Relaxed point defects in BPS4 (I-4)

Each is one defect in a periodic cell, named by the atoms that it adds and removes. Nearby atoms may have rearranged, and its site needn't be the most stable one. Unless it was free, the lattice is the bulk crystal's, which may come from another functional.

One S vacancy (B8P8S31, charge +2), loosely relaxed in r2SCAN+rVV10:
47
Lattice="-10.572 0 0 0 -10.572 0 -5.286 -5.286 8.0284" pbc="T T T"
B -5.275 -5.27 0.012
B -5.244 -0.047 0.031
S -1.222 -6.337 0.933
S -9.315 -4.112 0.939
S -1.188 -1.101 0.943
S -4.024 -9.48 0.963
S -6.549 -6.352 0.979
S -4.034 -4.147 0.965
S -6.42 -1.249 1.048
P -2.639 -10.558 2.01
P -7.981 -5.271 1.994
P -2.634 -5.258 1.982
P -7.297 -10.943 2.628
S -6.973 -8.997 2.697
S -3.701 -11.982 3.048
S -12.057 -9.189 3.009
S -9.104 -6.709 2.986
S -3.717 -6.688 3
S -9.001 -11.907 3.126
S -12.076 -3.899 3.052
S -6.899 -3.927 3.117
B -13.179 -7.921 3.972
B -7.994 -7.891 4.015
B -13.167 -2.657 4.015
B -8.056 -2.743 4.088
S -6.767 -12.095 4.94
S -6.697 -6.806 4.906
S -11.941 -12.137 5.015
S -9.159 -9.057 4.972
S -3.872 -9.011 4.951
S -11.939 -6.821 4.962
S -3.897 -3.751 4.955
S -9.221 -3.831 5.094
P -5.296 -7.919 5.94
P -5.193 -13.148 5.987
P -10.561 -7.94 6.006
P -10.626 -13.275 6.117
S -14.844 -6.375 6.931
S -14.709 -11.753 7.022
S -11.669 -9.333 7.036
S -6.39 -9.284 7.015
S -9.443 -6.555 7.048
S -9.489 -11.873 7.116
S -11.743 -14.685 7.165
S -6.403 -14.39 7.209
B -5.708 -5.433 7.632
B -5.276 -10.507 8.002

One S vacancy (B8P8S31, charge -2), loosely relaxed in r2SCAN+rVV10:
47
Lattice="-10.572 0 0 0 -10.572 0 -5.286 -5.286 8.0284" pbc="T T T"
B -5.346 -10.571 0.017
S -4.061 -9.439 0.94
S -4 -4.203 0.923
S -1.359 -1.091 0.858
S -6.486 -6.404 0.987
S -1.21 -6.416 1.023
S -9.303 -4.234 0.965
S -6.494 -1.029 1.073
P -2.707 -10.6 1.96
P -7.977 -10.332 1.972
P -7.91 -5.32 2.028
P -2.635 -5.315 2.002
S -12.048 -9.23 2.906
S -3.798 -12.011 3.01
S -9.003 -11.92 3.005
S -8.927 -6.801 3.039
S -3.715 -6.739 3.018
S -12.131 -3.895 3.04
S -6.842 -3.913 3.065
S -6.704 -9.279 3.304
B -13.164 -8.062 3.949
B -7.972 -13.164 3.97
B -2.694 -2.651 3.989
B -7.747 -7.939 4.101
S -3.835 -9.227 4.72
S -6.67 -12.087 4.923
S -3.945 -3.776 4.931
S -9.225 -3.729 4.931
S -12.027 -12.108 4.966
S -9.145 -9.008 5.029
S -12.021 -6.895 4.99
S -6.518 -6.903 5.121
P -10.622 -13.225 5.99
P -5.34 -13.23 5.994
P -10.581 -7.938 6.028
P -4.979 -8.045 6.083
S -11.73 -14.615 7.035
S -6.633 -14.448 7.018
S -9.485 -11.837 7.015
S -6.285 -9.486 6.956
S -9.513 -6.516 7.048
S -14.734 -11.99 7.14
S -11.686 -9.341 7.074
S -14.624 -5.674 7.571
B -5.648 -5.186 7.857
B -15.829 -10.639 8.021
B -10.568 -10.586 8.013

One S vacancy (B8P8S31, charge +1, atomic moments summing to 0.6 μB), loosely relaxed in r2SCAN+rVV10:
47
Lattice="-10.572 0 0 0 -10.572 0 -5.286 -5.286 8.0284" pbc="T T T"
B -10.522 -5.228 0.027
S -6.568 -1.169 0.831
S -4.085 -9.527 0.978
S -6.525 -6.276 0.978
S -1.2 -6.323 0.996
S -9.301 -4.06 0.97
S -4.004 -4.119 0.965
S -1.282 -1.223 0.972
P -2.704 -10.621 2.016
P -2.647 -5.259 2.01
P -7.927 -5.181 2.027
S -7.442 -8.885 2.317
P -7.142 -10.868 2.597
S -12.099 -9.232 2.975
S -3.749 -6.708 2.985
S -3.767 -12.013 3.093
S -9.102 -6.539 3.055
S -12.109 -3.911 3.11
S -6.793 -3.885 3.144
S -8.838 -11.905 3.157
B -2.631 -7.955 3.947
B -8.018 -7.907 3.889
B -7.933 -13.263 4.149
B -13.2 -13.226 4.067
S -6.682 -6.895 4.846
S -3.867 -9.066 4.937
S -9.193 -9.049 4.883
S -11.966 -6.838 4.917
S -11.935 -12.101 4.986
S -9.169 -3.775 5.094
S -3.864 -3.777 5.06
S -6.665 -12.156 5.162
P -5.31 -7.987 5.915
P -10.55 -7.932 5.953
P -10.581 -13.214 6.077
P -5.187 -13.21 6.126
S -14.874 -6.464 6.945
S -9.433 -6.523 6.946
S -11.651 -9.299 7.019
S -6.375 -9.347 7.021
S -11.697 -14.627 7.092
S -9.465 -11.809 7.1
S -14.674 -11.815 7.156
S -6.329 -14.472 7.395
B -5.716 -5.554 7.712
B -10.545 -10.503 8.024
B -10.555 -5.354 7.98

One S vacancy (B8P8S31, charge -1, atomic moments summing to 0.5 μB), loosely relaxed in r2SCAN+rVV10:
47
Lattice="-10.572 0 0 0 -10.572 0 -5.286 -5.286 8.0284" pbc="T T T"
B -5.269 -5.28 0
B -5.308 -0.02 0.027
S -4.033 -9.455 0.971
S -6.49 -6.393 0.977
S -1.223 -6.371 0.983
S -9.293 -4.179 0.962
S -4.013 -4.164 0.955
S -6.487 -1.077 1.038
S -1.333 -1.148 0.953
P -8.002 -10.42 1.907
P -2.671 -10.578 2.012
P -7.913 -5.304 2.006
P -2.633 -5.274 2.005
S -9.017 -11.941 3.008
S -12.059 -9.187 2.988
S -8.982 -6.769 2.988
S -3.71 -6.696 3.033
S -3.773 -11.959 3.085
S -12.118 -3.879 3.06
S -6.846 -3.915 3.071
S -6.758 -9.252 3.176
B -7.964 -13.177 3.99
B -2.666 -13.212 4.036
B -7.833 -7.954 4.017
B -13.141 -7.945 3.985
S -3.796 -9.064 4.925
S -11.994 -12.103 5
S -6.677 -12.101 4.972
S -9.144 -9.02 4.994
S -11.946 -6.811 4.987
S -6.629 -6.822 4.999
S -3.91 -3.768 4.991
S -9.209 -3.735 4.963
P -10.599 -13.226 6.025
P -5.314 -13.228 6.024
P -10.548 -7.921 6.02
P -5.19 -7.936 5.995
S -9.472 -11.832 7.049
S -6.314 -9.348 7.024
S -11.698 -14.625 7.079
S -6.505 -14.557 7.055
S -14.736 -11.896 7.108
S -11.656 -9.319 7.066
S -9.465 -6.523 7.056
S -14.808 -6.373 7.184
B -5.628 -5.424 7.796
B -15.817 -10.581 8.027

One B vacancy (B7P8S32, charge -3), loosely relaxed in r2SCAN+rVV10:
47
Lattice="-10.572 0 0 0 -10.572 0 -5.286 -5.286 8.0284" pbc="T T T"
B -5.281 -10.566 0.008
B -5.287 -5.287 0
S -4.045 -9.494 0.982
S -9.179 -9.404 0.962
S -6.526 -6.394 0.971
S -1.239 -6.393 1.007
S -9.323 -4.198 0.992
S -4.031 -4.174 0.955
S -6.509 -1.062 0.994
S -1.361 -1.134 0.984
P -2.641 -10.696 1.984
P -7.931 -10.432 1.976
P -7.931 -5.294 2.025
P -2.644 -5.285 2.017
S -9.017 -11.939 2.972
S -12.12 -9.205 2.992
S -3.741 -6.688 3.044
S -12.148 -3.864 3.038
S -6.829 -3.888 3.039
S -8.989 -6.706 3.065
S -3.82 -11.948 3.167
S -6.756 -9.215 3.188
B -2.72 -13.219 4.036
B -7.927 -13.131 3.977
B -2.637 -8.006 3.982
B -7.844 -7.931 4.057
S -6.646 -12.036 4.848
S -3.908 -9.104 4.843
S -11.971 -12.111 4.977
S -9.174 -9.027 4.988
S -11.99 -6.85 4.973
S -9.148 -3.7 4.969
S -3.909 -3.739 5.034
S -6.645 -6.844 5.052
P -10.573 -13.215 5.998
P -5.424 -13.229 6.034
P -10.583 -7.925 6.004
P -5.159 -7.947 6.051
S -11.669 -14.62 7.017
S -6.435 -14.51 7.027
S -14.79 -11.83 7.043
S -6.359 -9.368 7.027
S -9.477 -6.537 7.031
S -9.469 -11.824 7.061
S -11.68 -9.329 7.062
S -14.713 -6.701 7.082
B -5.286 -10.589 8.017

One B vacancy (B7P8S32, charge -2, atomic moments summing to 0.7 μB), loosely relaxed in r2SCAN+rVV10:
47
Lattice="-10.572 0 0 0 -10.572 0 -5.286 -5.286 8.0284" pbc="T T T"
B -10.574 -5.316 0.015
B -5.283 -5.29 0.002
S -9.196 -9.431 0.945
S -4.037 -9.459 0.953
S -6.523 -6.403 0.962
S -1.239 -6.398 1.035
S -9.323 -4.205 0.999
S -4.031 -4.181 0.969
S -1.378 -1.199 0.961
S -6.499 -1.063 0.97
P -2.629 -10.615 1.953
P -7.918 -10.443 1.961
P -7.922 -5.303 2.022
P -2.652 -5.29 2.034
S -8.995 -11.941 2.965
S -12.099 -9.192 3
S -6.816 -3.902 3.037
S -3.769 -11.936 3.093
S -8.988 -6.716 3.062
S -3.759 -6.696 3.06
S -12.147 -3.871 3.065
S -6.748 -9.214 3.168
B -7.908 -13.142 3.966
B -2.642 -7.989 3.99
B -7.853 -7.944 4.046
B -2.694 -13.204 4.052
S -6.61 -12.046 4.831
S -3.884 -9.1 4.922
S -11.961 -12.082 4.971
S -9.174 -9.036 4.981
S -11.996 -6.844 4.979
S -6.651 -6.842 5.044
S -9.144 -3.693 4.954
S -3.909 -3.721 5.032
P -10.564 -13.203 5.986
P -10.577 -7.931 6.002
P -5.413 -13.227 6.055
P -5.234 -7.976 6.064
S -11.666 -14.606 7.008
S -6.485 -14.498 7.018
S -6.39 -9.397 7.046
S -9.477 -6.524 7.01
S -14.785 -11.838 7.064
S -9.462 -11.818 7.053
S -11.672 -9.323 7.071
S -14.814 -6.699 7.162
B -10.565 -15.842 8.012

One P vacancy (B8P7S32, charge -5), loosely relaxed in r2SCAN+rVV10:
47
Lattice="-10.572 0 0 0 -10.572 0 -5.286 -5.286 8.0284" pbc="T T T"
B -10.543 -10.58 0.039
B -0.019 -5.267 0.017
S -4.092 -4.208 0.828
S -6.483 -1.073 0.876
S -9.311 -9.469 1.003
S -1.266 -6.369 0.966
S -9.342 -4.221 0.997
S -1.251 -1.082 0.964
S -4.024 -9.37 1.084
S -6.542 -6.465 1.118
P -7.839 -10.591 1.988
P -2.612 -10.478 2.026
P -2.741 -5.243 1.951
P -7.967 -5.38 2.068
S -6.721 -9.184 2.912
S -3.823 -6.673 2.909
S -9.025 -11.963 3.038
S -3.74 -11.946 3.009
S -12.14 -3.877 3.007
S -6.841 -3.89 3.031
S -12.125 -9.143 3.141
S -9.009 -6.746 3.179
B -13.161 -7.645 4.035
B -7.958 -2.658 3.984
B -2.635 -2.621 3.964
B -7.912 -8.153 4.079
S -11.961 -12.099 4.906
S -11.969 -6.74 4.899
S -9.198 -3.76 4.931
S -6.712 -12.119 5.004
S -9.048 -9.079 5.008
S -3.886 -8.95 5.001
S -6.615 -6.871 4.987
S -3.875 -3.728 4.987
P -10.596 -13.222 6.007
P -5.289 -13.208 6.019
P -5.262 -7.925 6.041
S -11.629 -14.598 7.041
S -6.372 -14.631 7.045
S -9.545 -11.861 7.049
S -14.754 -11.797 7.034
S -11.784 -9.423 7.049
S -6.406 -9.31 7.101
S -14.725 -6.547 7.139
S -9.446 -6.515 7.127
B -10.848 -10.56 7.959
B -10.337 -5.308 8.001

One P vacancy (B8P7S32, charge -4, atomic moments summing to 0.7 μB), loosely relaxed in r2SCAN+rVV10:
47
Lattice="-10.572 0 0 0 -10.572 0 -5.286 -5.286 8.0284" pbc="T T T"
B -10.548 -10.572 0.036
B -10.572 -5.278 0.022
S -4.071 -4.207 0.832
S -6.541 -1.112 0.889
S -9.321 -9.455 1.013
S -4.047 -9.457 0.988
S -1.235 -6.385 0.982
S -9.323 -4.211 0.986
S -1.262 -1.082 0.958
S -6.533 -6.469 1.109
P -7.858 -10.57 1.995
P -2.635 -10.513 2.025
P -2.715 -5.264 1.952
P -7.949 -5.363 2.052
S -3.799 -6.697 2.92
S -3.761 -11.971 3.002
S -6.737 -9.183 2.951
S -12.141 -3.883 3.016
S -6.835 -3.88 3.027
S -9.015 -11.945 3.054
S -12.135 -9.165 3.123
S -9.003 -6.716 3.179
B -7.946 -2.653 3.995
B -2.642 -2.629 3.971
B -7.885 -8.064 4.095
B -13.18 -7.703 4.069
S -11.974 -12.1 4.93
S -11.973 -6.725 4.901
S -9.202 -3.757 4.928
S -6.707 -12.112 5.01
S -3.855 -8.966 5.018
S -6.591 -6.832 4.977
S -3.884 -3.736 4.982
S -9.04 -8.981 5.069
P -10.599 -13.229 6.001
P -5.284 -13.206 6.02
P -5.253 -7.921 6.039
S -11.68 -14.61 7.027
S -14.745 -11.802 7.035
S -9.466 -6.505 7.029
S -6.371 -14.62 7.059
S -9.547 -11.866 7.05
S -11.709 -9.376 7.087
S -6.381 -9.317 7.089
S -14.732 -6.542 7.135
B -10.474 -5.335 7.946
B -10.796 -10.578 7.974

One interstitial S atom (B8P8S33, charge -2), loosely relaxed in r2SCAN+rVV10:
49
Lattice="-10.572 0 0 0 -10.572 0 -5.286 -5.286 8.0284" pbc="T T T"
S -1.212 -2.479 0.14
S -6.582 -6.408 0.899
S -9.469 -4.223 0.904
S -4.087 -4.196 0.885
S -9.083 -9.351 1.037
S -4.42 -9.304 1.04
S -1.313 -6.445 1.006
S -6.594 -1.104 0.982
S -10.93 -1.033 1.254
P -2.953 -10.581 1.832
P -8.016 -5.315 1.914
P -2.714 -5.292 1.973
P -7.841 -10.547 2.133
S -12.347 -9.215 2.961
S -9.037 -6.715 3.023
S -6.891 -3.933 2.952
S -12.248 -3.835 3.021
S -3.824 -6.632 3.059
S -3.996 -11.88 3.21
S -6.762 -9.174 3.216
S -8.93 -11.894 3.283
B -2.829 -13.145 3.965
B -2.715 -7.934 4.015
B -7.933 -2.769 4.046
B -7.91 -7.901 4.08
S -12.039 -12.094 4.904
S -11.933 -6.801 4.868
S -3.935 -3.791 4.942
S -6.747 -12.287 5.04
S -9.215 -8.98 5.021
S -6.682 -6.801 5.004
S -9.266 -3.817 4.954
S -3.933 -8.919 5.072
P -10.672 -13.229 5.945
P -10.62 -7.859 6.014
P -5.316 -13.353 6.071
P -5.383 -7.861 6.32
S -6.397 -9.829 6.571
S -14.543 -6.334 6.763
S -11.817 -14.626 6.913
S -9.547 -11.829 6.979
S -11.741 -9.287 7.026
S -14.763 -11.993 7.127
S -9.55 -6.467 7.095
S -6.283 -14.712 7.231
B -5.386 -10.7 7.919
B -15.453 -15.819 7.998
B -10.715 -15.767 8.014
B -10.637 -10.571 7.958

One interstitial S atom (B8P8S33, charge -1, atomic moments summing to 0.6 μB), loosely relaxed in r2SCAN+rVV10:
49
Lattice="-10.572 0 0 0 -10.572 0 -5.286 -5.286 8.0284" pbc="T T T"
S -1.282 -2.542 0.117
S -6.573 -6.416 0.887
S -9.445 -4.239 0.896
S -4.074 -4.209 0.906
S -9.161 -9.36 1.029
S -4.311 -9.318 1.018
S -1.305 -6.45 1.007
S -6.571 -1.095 0.968
S -11.236 -0.961 1.264
P -8.003 -5.333 1.913
P -2.896 -10.473 1.98
P -2.7 -5.305 1.992
P -7.876 -10.556 2.086
S -6.877 -3.943 2.936
S -9.047 -6.721 3.017
S -12.194 -3.87 3.041
S -8.988 -11.959 3.133
S -3.908 -11.933 3.11
S -12.277 -9.163 3.068
S -3.815 -6.637 3.092
S -6.791 -9.203 3.183
B -2.752 -13.186 3.978
B -7.943 -2.761 3.99
B -7.915 -7.902 4.06
B -2.715 -7.889 4.088
S -12.025 -12.095 4.921
S -11.94 -6.768 4.944
S -9.246 -3.808 4.945
S -3.932 -3.793 4.928
S -6.717 -12.267 4.959
S -9.209 -8.982 5.014
S -6.692 -6.783 4.977
S -3.931 -8.926 5.107
P -5.316 -13.329 6.033
P -10.641 -13.225 5.951
P -10.601 -7.866 6.034
P -5.425 -7.858 6.282
S -6.395 -9.819 6.599
S -14.619 -6.366 6.878
S -11.777 -14.608 6.958
S -9.513 -11.824 6.968
S -11.717 -9.295 7.037
S -14.756 -11.986 7.094
S -9.513 -6.463 7.1
S -6.356 -14.675 7.171
B -5.364 -10.714 7.931
B -15.579 -15.788 8.008
B -10.677 -15.784 8.021
B -10.614 -10.584 7.961

One interstitial S atom (B8P8S33, charge -3, atomic moments summing to 0.6 μB), loosely relaxed in r2SCAN+rVV10:
49
Lattice="-10.572 0 0 0 -10.572 0 -5.286 -5.286 8.0284" pbc="T T T"
B -10.161 -10.543 0.021
S -1.285 -2.474 0.213
S -6.583 -6.406 0.88
S -9.517 -4.221 0.91
S -4.096 -4.184 0.894
S -4.447 -9.283 1.03
S -6.59 -1.091 0.999
S -9.087 -9.335 1.083
S -1.314 -6.463 1.069
S -10.964 -1.017 1.307
P -2.907 -10.557 1.719
P -8.027 -5.308 1.891
P -2.726 -5.298 1.985
P -7.836 -10.531 2.152
S -12.31 -9.179 2.841
S -6.894 -3.938 2.939
S -9.013 -6.713 3.026
S -3.927 -11.879 3.124
S -3.827 -6.642 3.061
S -12.242 -3.87 3.058
S -8.925 -11.909 3.268
S -6.75 -9.185 3.257
B -2.805 -13.135 3.947
B -2.704 -7.993 3.951
B -7.921 -2.771 4.042
B -7.883 -7.884 4.106
S -11.942 -6.823 4.85
S -12.029 -12.093 4.908
S -3.93 -3.767 4.924
S -6.731 -12.284 5.018
S -9.215 -8.97 5.015
S -3.889 -8.984 4.964
S -6.667 -6.799 5.043
S -9.255 -3.813 4.957
P -10.666 -13.228 5.954
P -10.632 -7.854 5.998
P -5.312 -13.347 6.069
P -5.348 -7.895 6.375
S -6.529 -9.875 6.654
S -14.504 -6.278 6.81
S -11.838 -14.64 6.89
S -9.529 -11.815 6.976
S -11.738 -9.293 7.015
S -14.787 -11.972 7.127
S -9.564 -6.473 7.101
S -6.267 -14.699 7.238
B -5.455 -10.708 7.931
B -10.731 -15.758 8.008
B -10.623 -10.567 7.955

One interstitial B atom (B9P8S32, charge +3), loosely relaxed in r2SCAN+rVV10:
49
Lattice="-10.572 0 0 0 -10.572 0 -5.286 -5.286 8.0284" pbc="T T T"
S -9.319 -9.466 0.952
S -4.098 -9.407 0.97
S -6.533 -6.4 0.978
S -1.177 -6.449 0.986
S -9.336 -4.18 0.957
S -3.663 -3.968 1.027
S -1.596 -1.311 1.048
S -6.514 -1.106 0.956
B -2.635 -2.642 1.897
P -7.892 -10.593 2.016
P -2.76 -10.504 2.025
P -2.525 -5.354 2.032
P -7.98 -5.276 2.029
S -9.037 -11.981 3.024
S -12.128 -9.213 3.02
S -3.74 -6.641 3.027
S -6.82 -3.911 3.041
S -3.798 -12.121 3.06
S -6.831 -9.185 3.065
S -9.055 -6.691 3.066
S -12.047 -3.757 3.068
B -7.943 -7.933 4.026
B -2.648 -7.934 3.981
B -7.924 -2.64 4.008
B -13.202 -13.216 4.269
S -3.892 -9.074 4.901
S -11.992 -6.793 4.925
S -11.951 -12.054 5.018
S -6.669 -12.107 5.001
S -9.205 -9.044 4.988
S -6.665 -6.819 4.977
S -3.873 -3.796 5.037
S -9.124 -3.726 5.046
P -10.545 -13.204 6.037
P -5.3 -13.216 6.026
P -5.283 -7.973 5.957
P -10.598 -7.899 5.969
S -6.282 -14.781 6.989
S -9.576 -11.653 7.023
S -6.372 -9.348 7.028
S -9.494 -6.534 7.037
S -11.682 -14.579 7.051
S -14.735 -11.857 7.062
S -11.829 -9.184 7.106
S -14.631 -6.712 7.126
B -15.369 -5.146 7.648
B -11.066 -10.72 7.675
B -10.592 -15.841 8.012
B -15.835 -10.594 8.01

One interstitial B atom (B9P8S32, charge +2, atomic moments summing to 0.6 μB), loosely relaxed in r2SCAN+rVV10:
49
Lattice="-10.572 0 0 0 -10.572 0 -5.286 -5.286 8.0284" pbc="T T T"
S -1.238 -6.591 0.808
S -9.318 -9.47 0.909
S -4.098 -9.405 0.935
S -1.665 -1.313 0.924
S -6.508 -1.09 0.948
S -6.566 -6.377 1.018
S -9.42 -4.234 0.984
S -3.587 -4.054 1.158
B -2.573 -2.67 1.935
P -7.901 -10.582 1.994
P -2.756 -10.519 1.975
P -2.428 -5.505 2.114
P -8.03 -5.28 2.054
S -9.056 -11.957 3.005
S -12.12 -9.261 3.003
S -3.786 -6.817 2.951
S -6.868 -3.9 3.049
S -3.754 -12.069 3.062
S -6.847 -9.176 3.054
S -9.095 -6.706 3.087
S -11.9 -3.449 3.149
B -7.945 -13.179 4.009
B -2.685 -8.002 3.959
B -7.971 -7.949 4.028
B -13.085 -13.084 4.288
S -3.887 -9.14 4.94
S -12.032 -6.831 4.898
S -6.657 -12.098 4.977
S -9.229 -9.061 4.997
S -6.666 -6.856 4.97
S -3.796 -3.739 4.961
S -9.154 -3.653 5.071
S -11.991 -11.899 5.242
P -5.256 -13.225 5.961
P -5.287 -8.019 5.954
P -10.622 -7.893 5.963
P -10.554 -13.114 6.093
S -6.244 -14.801 6.905
S -14.733 -11.863 7.022
S -6.393 -9.37 7.031
S -9.517 -6.502 6.977
S -11.687 -14.544 7.052
S -9.547 -11.63 7.133
S -14.628 -6.738 7.108
S -11.802 -9.141 7.194
B -15.357 -5.163 7.605
B -11.045 -10.688 7.745
B -10.595 -15.822 7.982
B -5.312 -10.677 7.999

One interstitial P atom (B8P9S32, charge +5), loosely relaxed in r2SCAN+rVV10:
49
Lattice="-10.572 0 0 0 -10.572 0 -5.286 -5.286 8.0284" pbc="T T T"
S -9.274 -9.513 0.936
S -4.083 -9.398 0.923
S -6.483 -6.435 0.917
S -1.306 -6.349 0.94
S -9.303 -4.149 0.94
S -4.117 -4.064 0.882
S -6.42 -1.211 0.895
S -1.281 -1.134 0.965
P -2.599 -10.422 1.83
P -7.975 -5.405 1.82
P -5.271 -2.649 2.011
P -8.078 -10.528 2.198
P -2.515 -5.328 2.188
S -3.789 -6.655 3.049
S -3.852 -12.074 3.132
S -9.097 -12.036 3.078
S -12.149 -9.223 3.073
S -6.797 -9.219 3.068
S -8.982 -6.629 3.062
S -12.046 -3.849 3.09
S -6.731 -3.826 3.123
B -7.891 -7.935 4.036
B -2.684 -7.905 4.043
B -7.913 -13.088 4.14
B -13.23 -2.804 4.155
S -9.179 -9.042 4.939
S -11.974 -6.79 4.95
S -12.028 -12.136 5.022
S -3.9 -9.048 4.964
S -6.641 -6.808 4.957
S -9.127 -3.739 5.012
S -6.659 -12.031 5.075
S -3.912 -3.855 5.086
P -10.578 -7.916 5.94
P -10.571 -13.218 6.024
P -5.289 -7.934 6.026
P -5.295 -13.225 6.097
S -11.783 -9.294 6.948
S -9.368 -6.555 6.946
S -11.659 -14.666 7.04
S -9.488 -11.753 7.011
S -6.418 -14.635 7.081
S -14.743 -11.832 7.097
S -6.428 -9.326 7.055
S -14.74 -6.583 7.103
B -10.73 -10.545 7.877
B -10.41 -5.301 7.894
B -5.29 -10.546 7.993
B -5.308 -5.332 8.006

One interstitial P atom (B8P9S32, charge +3), loosely relaxed in r2SCAN+rVV10:
49
Lattice="-10.572 0 0 0 -10.572 0 -5.286 -5.286 8.0284" pbc="T T T"
B -5.273 -10.484 0.046
B -10.588 -5.377 0.047
S -9.231 -9.354 0.917
S -6.609 -6.504 0.942
P -2.664 -2.642 0.867
S -4.016 -9.303 0.952
S -1.273 -6.552 0.963
S -9.365 -4.249 0.994
S -6.488 -1.036 0.99
S -4.228 -4.422 1.191
S -1.054 -0.842 1.174
P -7.905 -10.51 2.019
P -2.64 -10.333 2.022
P -2.647 -5.521 2.035
P -7.962 -5.352 2.025
S -3.699 -12.077 2.754
S -12.147 -3.821 2.786
S -9.012 -11.939 3.011
S -6.849 -3.93 3.013
S -6.807 -9.162 3.116
S -9.059 -6.715 3.113
S -12.109 -9.161 3.233
S -3.755 -6.723 3.228
B -2.632 -2.666 3.999
B -7.92 -2.637 3.967
B -7.932 -7.932 4.075
B -13.22 -7.929 4.201
S -11.981 -12.1 4.898
S -6.639 -12.097 4.903
S -3.866 -3.773 4.918
S -9.173 -3.74 4.935
S -9.153 -9.064 5.071
S -3.904 -9.073 5.103
S -11.937 -6.792 5.109
S -6.689 -6.797 5.053
P -5.268 -13.202 5.949
P -10.578 -13.224 5.951
P -10.565 -7.976 6.081
P -5.313 -7.903 6.084
S -11.664 -14.621 7.013
S -6.346 -14.629 6.969
S -14.758 -11.816 7.028
S -9.513 -11.794 6.978
S -6.445 -9.372 7.127
S -11.732 -9.313 7.12
S -14.717 -6.58 7.128
S -9.422 -6.5 7.13
B -15.716 -15.739 7.947
B -10.725 -10.689 7.953

One interstitial P atom (B8P9S32, charge +2, atomic moments summing to 0.6 μB), loosely relaxed in r2SCAN+rVV10:
49
Lattice="-10.572 0 0 0 -10.572 0 -5.286 -5.286 8.0284" pbc="T T T"
B -10.597 -5.343 0.093
P -2.635 -2.758 0.672
S -9.219 -9.36 0.905
S -4.001 -9.389 0.928
S -1.271 -6.502 1.011
S -6.597 -6.436 0.961
S -9.38 -4.189 1.02
S -6.49 -1.046 0.955
S -1.01 -0.915 1.124
S -4.152 -4.38 1.212
P -7.89 -10.51 1.995
P -2.625 -10.463 1.98
P -7.961 -5.289 2.034
P -2.614 -5.485 2.166
S -3.637 -12.18 2.728
S -9.002 -11.912 3.016
S -6.834 -3.883 3.032
S -6.801 -9.139 3.076
S -3.814 -6.805 3.142
S -9.054 -6.68 3.091
S -12.151 -9.223 3.187
S -12.069 -4.063 3.185
B -7.905 -13.161 3.986
B -7.94 -7.923 4.043
B -13.164 -2.731 4.038
B -13.287 -7.994 4.143
S -11.976 -12.092 4.922
S -6.634 -12.056 4.928
S -9.176 -9.045 5.023
S -12.02 -6.852 5.046
S -6.702 -6.801 5.035
S -9.155 -3.686 4.963
S -3.887 -3.749 4.989
S -3.944 -9.121 5.093
P -10.574 -13.178 5.986
P -5.288 -13.179 5.992
P -10.585 -7.931 6.026
P -5.315 -7.901 6.059
S -9.524 -6.374 6.904
S -6.365 -14.609 7.012
S -9.484 -11.776 7.028
S -11.696 -14.53 7.051
S -14.775 -11.805 7.085
S -6.442 -9.377 7.104
S -11.69 -9.276 7.147
S -14.718 -6.564 7.079
B -10.59 -15.774 8.001
B -15.735 -15.747 7.961
B -10.672 -10.64 7.992

S in place of one B atom (B7P8S33, charge +3), loosely relaxed in r2SCAN+rVV10:
48
Lattice="-10.572 0 0 0 -10.572 0 -5.286 -5.286 8.0284" pbc="T T T"
S -0.006 -10.552 0.002
B -10.565 -5.281 0.03
B -5.281 -5.286 0.002
S -4.047 -9.445 0.944
S -6.531 -6.38 0.977
S -1.225 -6.408 0.976
S -4.02 -4.181 0.962
S -9.326 -4.145 0.971
S -1.347 -1.218 1.034
S -6.517 -1.146 0.957
S -9.188 -9.342 1.064
P -7.925 -5.263 1.997
P -2.646 -5.301 1.995
P -7.822 -10.644 2.078
P -2.756 -10.523 2.075
S -3.766 -12.043 2.99
S -6.811 -9.108 2.975
S -9.041 -6.67 3.045
S -3.747 -6.702 3.043
S -9.04 -11.94 3.07
S -12.105 -9.22 3.052
S -12.102 -3.913 3.053
S -6.821 -3.879 3.053
B -13.183 -7.893 4.009
B -7.954 -7.905 4.019
B -13.188 -2.668 4.026
B -7.951 -2.666 4.012
S -11.975 -12.1 4.974
S -6.735 -12.071 5.025
S -9.147 -9.042 4.982
S -11.927 -6.801 4.956
S -6.641 -6.805 4.955
S -9.181 -3.76 4.987
S -3.918 -3.756 4.976
S -3.787 -9.031 5.077
P -5.228 -13.1 5.944
P -5.351 -8.03 5.944
P -10.594 -13.216 6.026
P -10.553 -7.935 6.016
S -11.697 -14.634 7.049
S -6.52 -14.478 6.96
S -11.66 -9.325 7.047
S -14.655 -6.638 6.994
S -14.725 -11.811 7.081
S -9.479 -11.838 7.061
S -6.413 -9.342 7.068
S -9.448 -6.535 7.057
B -10.574 -5.296 8.002

S in place of one B atom (B7P8S33, charge +1), loosely relaxed in r2SCAN+rVV10:
48
Lattice="-10.572 0 0 0 -10.572 0 -5.286 -5.286 8.0284" pbc="T T T"
B -10.562 -5.282 0.063
S -10.582 -10.579 0.327
S -4.078 -9.486 0.924
S -8.813 -9.113 0.9
S -4.03 -4.186 0.94
S -1.779 -1.463 0.873
S -6.49 -1.074 0.942
S -6.526 -6.367 0.957
S -1.227 -6.402 1.015
S -9.326 -4.154 1.012
P -2.828 -10.71 1.999
P -7.752 -10.434 2.023
P -2.681 -5.316 2.007
P -7.893 -5.247 2.018
S -12.143 -9.337 2.947
S -8.982 -11.81 2.998
S -3.777 -6.766 2.989
S -6.783 -3.812 3.003
S -8.957 -6.644 3.101
S -12.191 -3.936 3.104
S -3.913 -11.998 3.182
S -6.656 -9.141 3.196
B -7.927 -13.152 3.943
B -2.626 -7.993 3.929
B -2.716 -13.238 4.056
B -7.852 -7.896 4.053
S -11.956 -6.874 4.847
S -12.005 -12.102 4.945
S -9.181 -3.692 4.863
S -9.125 -9.027 4.961
S -6.714 -12.095 5.072
S -3.793 -9.042 5.073
S -6.615 -6.779 5.051
S -3.93 -3.786 5.067
P -10.573 -13.19 5.949
P -10.576 -7.947 5.948
P -5.277 -13.172 6.047
P -5.281 -7.975 6.03
S -11.66 -14.619 6.925
S -9.5 -6.506 6.916
S -9.466 -11.824 7.022
S -11.671 -9.32 7.028
S -6.459 -14.57 7.123
S -14.747 -11.82 7.11
S -6.379 -9.356 7.068
S -14.69 -6.611 7.144
B -10.58 -5.28 7.937
B -10.567 -10.57 7.995
